Relaxed crystal structures

AlBN2 (Pna21), relaxed in HSE06:
{"group": "Pna2_1", "cell": {"a": 4.855, "b": 5.722, "c": 4.549}, "sites": [["Al", "4a", 0.0944, 0.6221, 0.988], ["B", "4a", 0.0698, 0.1244, -0.003], ["N", "4a", 0.0509, 0.0984, 0.3444], ["N", "4a", 0.1087, 0.651, 0.4016]]}
